Relaxed structures from a DFT study of interstitial C near the interface of SiO2 on 4H-SiC(1-100)

They can include metastable forms and reference structures, such as a clean host or a free molecule. Learned potentials proposed many of the starting structures, and made any amorphous part.

A periodic cell (C161H8O138Si224, charge -2), relaxed in HSE06:
531
Lattice="12.3112 10.0772 0 -12.3112 10.0772 0 -0.1149 0.7693 25.09" pbc="T T T"
Si -4.682 5.171 0.201
Si 4.532 5.279 0.184
C -4.542 7.076 0.213
C 7.771 7.074 0.213
C -7.694 7.194 0.16
C 4.612 7.193 0.17
H -9.261 10.031 0.183
H 3.044 10.027 0.185
Si -4.683 15.247 0.203
Si 4.534 15.356 0.181
Si 1.486 5.296 0.33
C 1.497 7.186 0.258
Si 1.486 15.372 0.332
C 1.499 17.262 0.252
Si -1.556 5.149 0.367
C -1.565 7.041 0.38
Si -1.557 15.222 0.372
C -1.562 17.113 0.382
Si 3.034 2.787 1.129
C -3.153 4.543 1.138
Si -9.243 7.764 1.139
Si -6.138 7.772 1.067
Si 3.065 7.763 1.146
Si 6.173 7.77 1.068
Si 6.104 12.768 1.149
Si 3.035 12.863 1.133
C -3.155 14.62 1.143
C -6.233 14.655 1.064
C 6.081 14.655 1.06
Si -0.008 2.65 1.171
Si -3.118 2.697 1.239
C -0.004 4.537 1.185
C 3.041 4.679 1.194
Si -3.091 7.759 1.215
Si -0.026 7.762 1.197
Si 9.222 7.757 1.214
C -9.257 9.632 1.206
C -0.07 9.641 1.21
C 3.052 9.631 1.208
C -6.135 9.656 1.175
C -3.112 9.655 1.197
C 6.176 9.655 1.173
C 9.201 9.653 1.194
Si -0.009 12.728 1.175
Si -6.208 12.77 1.153
Si -3.12 12.776 1.244
C -0.003 14.613 1.188
C 3.045 14.756 1.191
Si -0.023 17.837 1.196
C -0.067 19.716 1.206
C 1.538 2.089 2.036
Si -7.71 10.283 2.035
Si 4.601 10.281 2.033
C -7.754 12.181 2.012
C 1.539 12.165 2.037
C 4.559 12.18 2.01
C -1.56 2.082 2.079
Si -10.801 10.273 2.051
Si -4.639 10.269 2.106
Si -1.581 10.266 2.111
Si 1.508 10.272 2.053
Si 7.673 10.267 2.101
Si 10.732 10.264 2.107
C -4.672 12.164 2.079
C -1.561 12.159 2.082
C 7.641 12.164 2.074
Si -6.193 5.218 2.882
Si -3.124 5.213 2.924
Si 6.117 5.218 2.887
C -6.153 7.118 2.859
C 3.061 7.139 2.927
C 6.157 7.117 2.86
Si -3.125 15.29 2.929
C -0.015 17.18 2.949
C 3.067 17.217 2.921
Si -0.021 5.202 2.958
Si 3.054 5.252 2.959
C -3.097 7.109 2.958
C -0.02 7.102 2.95
Si -0.02 15.279 2.959
Si 3.057 15.33 2.953
C -3.095 17.186 2.958
Si -1.561 2.705 3.841
Si 1.523 2.708 3.822
C -4.659 4.595 3.803
C -1.577 4.592 3.818
C 1.519 4.598 3.844
C 4.593 4.602 3.812
Si -4.64 7.738 3.82
Si -1.557 7.734 3.846
Si 1.52 7.748 3.831
Si 7.672 7.735 3.821
Si -7.697 7.755 3.79
Si 4.612 7.752 3.792
C -10.799 9.637 3.823
C -7.706 9.643 3.811
C 1.508 9.636 3.825
C 4.603 9.641 3.807
C 7.677 9.624 3.85
Si -7.732 12.789 3.807
Si -4.653 12.786 3.841
Si -1.563 12.783 3.844
Si 1.523 12.785 3.82
Si 4.58 12.788 3.802
Si 7.66 12.784 3.834
C -4.661 14.673 3.808
C -1.576 14.669 3.82
C 1.526 14.675 3.837
C 4.596 14.679 3.807
Si -1.553 17.809 3.844
Si 1.526 17.826 3.827
C -4.636 9.625 3.855
C -1.569 9.622 3.861
C 10.746 9.622 3.856
Si -0.019 0.186 4.723
C -0.02 2.084 4.708
Si -9.253 10.263 4.706
Si -6.179 10.268 4.719
Si -3.101 10.262 4.744
Si -0.023 10.263 4.727
Si 3.056 10.262 4.703
Si 6.132 10.264 4.711
Si 9.212 10.259 4.736
C -9.259 12.159 4.703
C -6.193 12.16 4.697
C -3.105 12.158 4.72
C -0.019 12.159 4.705
C 3.054 12.158 4.698
C 6.12 12.159 4.688
C 9.208 12.158 4.714
Si -4.645 5.228 5.587
Si -1.569 5.227 5.598
Si 1.513 5.227 5.62
Si 4.598 5.228 5.594
C -7.701 7.126 5.57
C -4.637 7.119 5.59
C -1.561 7.117 5.611
C 1.516 7.121 5.606
C 4.603 7.124 5.571
C 7.674 7.118 5.588
Si -4.645 15.302 5.598
Si -1.567 15.302 5.604
Si 1.52 15.305 5.61
Si 4.599 15.306 5.585
C -1.553 17.194 5.606
C 1.529 17.2 5.598
Si -0.027 2.708 6.485
C -3.102 4.596 6.476
C -0.038 4.597 6.49
C 3.057 4.597 6.493
Si -9.24 7.743 6.482
Si -6.169 7.749 6.476
Si -3.1 7.747 6.493
Si -0.026 7.744 6.503
Si 3.063 7.742 6.482
Si 6.139 7.743 6.476
C -9.254 9.632 6.479
C -6.172 9.636 6.484
C -3.094 9.634 6.506
C -0.024 9.63 6.494
C 3.053 9.631 6.474
C 6.137 9.632 6.473
C 9.221 9.632 6.495
Si -9.26 12.784 6.479
Si -6.179 12.786 6.472
Si -3.097 12.786 6.5
Si -0.026 12.787 6.479
Si 3.051 12.784 6.471
Si 6.132 12.782 6.458
Si 9.216 12.783 6.491
C -6.185 14.671 6.472
C -3.102 14.673 6.483
C -0.022 14.674 6.473
C 3.065 14.675 6.488
C 6.129 14.67 6.46
Si -3.095 17.818 6.49
Si -0.014 17.821 6.493
C -0.018 19.71 6.488
C -7.717 12.157 7.333
C 1.506 12.157 7.347
C 4.597 12.155 7.32
C 7.67 12.158 7.344
C -1.553 2.09 7.386
C 1.504 2.08 7.357
Si -10.796 10.262 7.376
Si -7.713 10.264 7.362
Si -4.633 10.272 7.382
Si -1.553 10.271 7.397
Si 1.513 10.264 7.372
Si 4.597 10.258 7.352
Si 7.678 10.261 7.366
Si 10.761 10.267 7.387
C -4.642 12.163 7.359
C -1.549 12.165 7.382
C -6.157 7.119 8.239
C 6.145 7.116 8.233
Si 6.131 15.304 8.231
C -3.089 17.197 8.249
Si -3.1 5.23 8.258
Si -0.048 5.226 8.275
Si 3.059 5.223 8.283
C -3.099 7.122 8.261
C -0.038 7.118 8.278
C 3.059 7.117 8.259
Si -6.171 15.3 8.257
Si -3.093 15.299 8.281
Si -0.03 15.303 8.258
Si 3.067 15.3 8.28
C -0.01 17.198 8.258
C 3.08 17.196 8.262
Si 1.495 2.696 9.131
C -4.65 4.595 9.089
C 1.486 4.587 9.136
Si -7.676 7.736 9.142
Si 1.512 7.744 9.145
Si 4.623 7.727 9.134
Si 7.684 7.736 9.142
C -10.798 9.63 9.149
C -7.704 9.62 9.124
C -4.624 9.638 9.146
C 1.506 9.629 9.145
C 4.602 9.614 9.108
C 7.688 9.63 9.123
C 10.768 9.64 9.149
Si -7.707 12.787 9.094
Si -4.63 12.805 9.141
Si 1.495 12.777 9.12
Si 4.606 12.778 9.077
Si 7.67 12.783 9.116
C -4.652 14.685 9.129
C 1.507 14.666 9.133
Si 1.528 17.818 9.144
Si -1.554 2.712 9.18
C -1.583 4.604 9.194
C 4.607 4.595 9.164
Si -4.631 7.755 9.152
Si -1.58 7.752 9.177
C -1.547 9.638 9.169
Si -1.552 12.805 9.175
C -1.535 14.688 9.157
C 4.623 14.669 9.157
Si -1.558 17.82 9.152
C -9.252 12.126 9.923
C 3.063 12.121 9.896
C 6.12 12.14 9.949
Si -9.242 10.229 10.011
Si 3.069 10.224 9.998
Si -6.172 10.282 10.001
Si -3.084 10.297 10.043
Si 6.142 10.252 9.986
Si 9.223 10.275 10.023
C -6.194 12.16 9.972
C -3.095 12.161 10.006
C 9.201 12.16 10.001
C -0.009 2.095 10.101
Si -0.017 10.277 10.077
C -0.002 12.177 10.092
Si -0.021 20.342 10.075
Si -4.66 5.227 10.842
Si 1.467 5.234 10.902
C -7.626 7.112 10.922
C -4.627 7.133 10.932
C 1.503 7.125 10.917
C 4.651 7.109 10.903
C 7.691 7.137 10.901
Si 1.49 15.307 10.907
C -1.563 17.22 10.919
C 1.541 17.2 10.914
Si -1.607 5.246 11.001
Si 4.648 5.22 10.982
C -1.61 7.146 10.974
Si -4.587 15.301 10.952
Si -1.611 15.312 10.996
Si 4.666 15.289 10.973
Si -9.271 12.78 11.628
Si 3.047 12.768 11.595
C 3.008 4.591 11.723
C 6.14 9.66 11.736
Si 6.085 12.716 11.715
Si -6.228 12.79 11.736
C -3.104 14.673 11.738
C 3.053 14.657 11.719
C -3.196 4.539 11.772
Si 3.105 7.694 11.751
Si -6.124 7.823 11.828
Si -0.044 7.764 11.792
Si 6.18 7.782 11.801
C -9.224 9.567 11.79
C 3.076 9.564 11.774
C -6.159 9.699 11.765
C -3.082 9.704 11.827
C 9.236 9.7 11.783
Si 9.203 12.727 11.789
Si -3.077 12.879 11.782
Si -0.028 17.823 11.774
Si 3.126 17.77 11.763
Si -3.095 17.891 11.786
Si -0.013 2.74 11.924
C -0.067 4.641 11.905
Si -3.135 7.833 11.862
C -0.016 9.626 11.872
Si -0.008 12.839 11.912
C -6.132 14.646 11.884
C 6.22 14.603 11.851
C -0.027 14.728 11.909
C -0.017 19.691 11.863
Si 4.607 10.255 12.631
C 1.623 12.124 12.632
C -7.793 12.187 12.622
C 4.52 12.15 12.575
C -4.664 12.254 12.609
C 1.617 2.032 12.665
C -1.573 2.07 12.699
Si -10.747 10.203 12.673
Si 1.577 10.22 12.674
Si 7.662 10.223 12.703
Si -7.712 10.297 12.653
Si -4.638 10.385 12.666
C 7.608 12.135 12.655
C -1.565 12.177 12.692
Si -1.546 10.317 12.772
Si 10.75 10.27 12.769
O -3.608 4.929 13.126
O 3.218 6.931 13.209
O 3.316 16.993 13.212
O -0.138 7.101 13.29
O -0.047 17.179 13.277
Si 2.906 5.346 13.419
O 6.326 7.407 13.38
Si 3.011 15.402 13.42
O -3.176 17.654 13.377
O -5.917 7.519 13.457
O -3.336 7.573 13.493
Si 7.168 14.502 13.512
Si 0.011 5.505 13.587
Si 0.094 15.588 13.606
H -1.645 2.452 13.725
H -1.639 12.577 13.712
Si -5.317 14.614 13.666
O -4.807 13.023 13.813
O 2.129 12.599 13.915
O 7.326 12.894 13.874
O 2.111 2.449 13.972
H 4.638 9.808 14.037
O 7.644 9.464 14.115
H -7.681 9.827 14.055
Si 3.767 12.841 14.102
O 1.482 5.26 14.166
O -10.608 9.668 14.197
O -4.683 9.748 14.174
O 1.747 9.71 14.207
Si -8.571 12.865 14.164
O 1.591 15.324 14.152
O 3.831 4.408 14.328
Si 7.71 7.729 14.339
Si -4.642 8.124 14.317
O -1.482 9.843 14.348
O 4.02 14.465 14.298
O 10.805 9.849 14.356
C -4.196 15.912 14.446
O -0.988 5.069 14.781
O -5.63 5.11 14.861
O -0.818 15.23 14.876
O -6.202 14.662 15.043
O -3.32 15.406 15.113
O 4.177 12.15 15.477
O -8.053 12.248 15.547
Si 1.688 19.041 15.643
Si 1.78 9.007 15.657
O 2.802 7.743 15.763
O 2.714 17.78 15.754
O -4.639 7.846 15.914
Si -1.113 9.449 15.875
O 0.164 18.586 15.944
Si -1.196 19.482 15.883
O 7.527 7.933 16
O 0.246 8.557 15.957
Si -1.048 4.66 16.342
O -1.352 3.075 16.444
Si -0.958 14.821 16.427
Si 6.081 15.244 16.355
O 5.026 16.477 16.393
O -1.276 13.229 16.477
O 5.046 6.366 16.594
O -2.339 8.714 16.606
O 9.896 8.687 16.62
Si -6.322 15.113 16.561
O -10.11 10.066 16.73
O 2.302 10.106 16.743
Si -8.379 7.496 16.81
O -0.792 10.74 16.77
O 11.466 10.679 16.807
Si 3.975 7.514 16.876
Si 4.205 12.903 16.906
O 5.492 13.851 16.92
O -2.275 5.42 17.046
Si -8.187 12.914 17.018
O 2.844 3.827 17.06
O 0.358 4.919 17.141
O -7.766 9.003 17.08
O 4.621 9.007 17.138
O 2.975 13.92 17.132
Si -3.79 8.375 17.225
Si 8.425 8.378 17.244
O 0.498 15.024 17.171
O -4.897 15.295 17.243
O -4.977 5.34 17.316
O -6.963 13.87 17.401
O -2.053 15.55 17.353
Si -0.684 2.019 17.471
Si -0.615 12.147 17.466
O 0.854 2.421 17.747
Si -8.82 10.107 17.709
Si 3.598 10.149 17.725
O 0.936 12.511 17.745
Si 1.45 3.923 17.833
O 4.208 11.639 17.923
Si 1.548 14.007 17.862
Si -3.565 5.55 18.008
O -4.534 9.648 17.96
O 7.753 9.68 18.019
O -8.276 11.604 17.967
Si -3.533 15.623 18.01
O 3.256 17.121 18.218
O 3.192 7.139 18.254
O -3.618 7.163 18.328
O -3.711 17.226 18.341
O -1.348 2.145 18.935
O -1.288 12.213 18.929
O -3.472 4.386 19.156
O -9.209 9.531 19.175
O 3.175 9.632 19.207
O -3.512 14.455 19.176
O 1.763 4.35 19.362
O 1.824 14.404 19.406
Si -8.998 7.967 19.547
Si -4.314 10.212 19.498
Si 7.999 10.22 19.539
Si 3.314 8.056 19.579
O -2.746 9.794 19.645
O 9.57 9.811 19.673
O -4.453 11.862 19.799
O 7.864 11.883 19.826
O -7.513 7.772 20.142
O 4.795 7.803 20.167
Si -3.794 13.338 20.322
Si 8.533 13.347 20.327
O -0.629 8.184 20.382
O -0.606 18.262 20.375
Si -1.063 2.183 20.529
O 2.073 7.665 20.512
O -5.325 9.318 20.459
O 7 9.331 20.521
Si -1.058 12.256 20.526
O 2.084 17.628 20.482
Si -1.66 9.395 20.764
Si -1.641 19.469 20.767
Si 1.185 4.359 20.867
Si 1.191 14.417 20.886
O 0.168 3.11 21.003
O 0.173 13.17 21.021
O -2.425 2.831 21.107
O 0.391 5.766 21.068
Si 0.604 7.373 21.095
Si -6.224 8.076 21.059
Si 6.094 8.076 21.083
O -0.807 10.743 21.061
O 11.519 10.75 21.057
O -2.435 12.884 21.087
O 0.369 15.811 21.081
Si 0.606 17.415 21.084
O -5.394 6.691 21.252
O 6.909 6.68 21.26
O 7.761 14.278 21.45
O -4.556 14.251 21.473
O 2.412 4.158 21.947
O -2.648 8.989 21.969
O 9.694 8.974 21.976
O 2.415 14.22 21.966
Si -4.528 5.664 22.173
Si -4.532 15.726 22.175
O -3.089 6.441 22.362
O -3.092 16.505 22.363
O 5.476 8.339 22.549
O -6.84 8.359 22.52
O 0.614 7.907 22.607
O 0.637 17.973 22.588
Si -2.949 7.9 23.086
O -9.374 8.987 23.14
O 2.934 8.982 23.146
Si -2.939 17.963 23.087
Si 2.734 4.518 23.496
Si 2.738 14.589 23.506
Si -7.835 8.939 23.625
Si 4.473 8.934 23.636
O -5.006 5.484 23.725
Si 1.406 8.8 23.671
O -11.548 10.302 23.7
O 0.767 10.31 23.708
O -5.008 15.557 23.73
Si 1.409 18.872 23.662
O 4.085 5.425 23.763
O -7.333 10.498 23.756
O 4.974 10.495 23.756
O 4.09 15.498 23.763
O 1.455 5.43 23.921
O -4.32 8.242 23.929
O 8.005 8.241 23.931
O 10.497 10.948 23.914
O -4.658 10.981 23.883
O -1.815 10.952 23.917
O 7.653 10.98 23.881
O 1.458 15.503 23.925
H -1.619 5.507 24.045
O -1.677 8.121 24.067
H -1.622 15.578 24.051
O -1.664 18.182 24.067
Si -0.326 1.038 24.583
O 2.856 3.273 24.571
Si -0.327 11.12 24.587
Si -6.132 11.198 24.576
Si 6.178 11.195 24.573
Si -3.237 11.289 24.626
Si 9.074 11.285 24.623
O 2.861 13.344 24.578
O -0.088 2.654 24.782
O -0.09 12.735 24.785
O -6.347 12.804 24.765
O 5.965 12.802 24.761
O -3.227 12.908 24.833
O 9.087 12.905 24.829
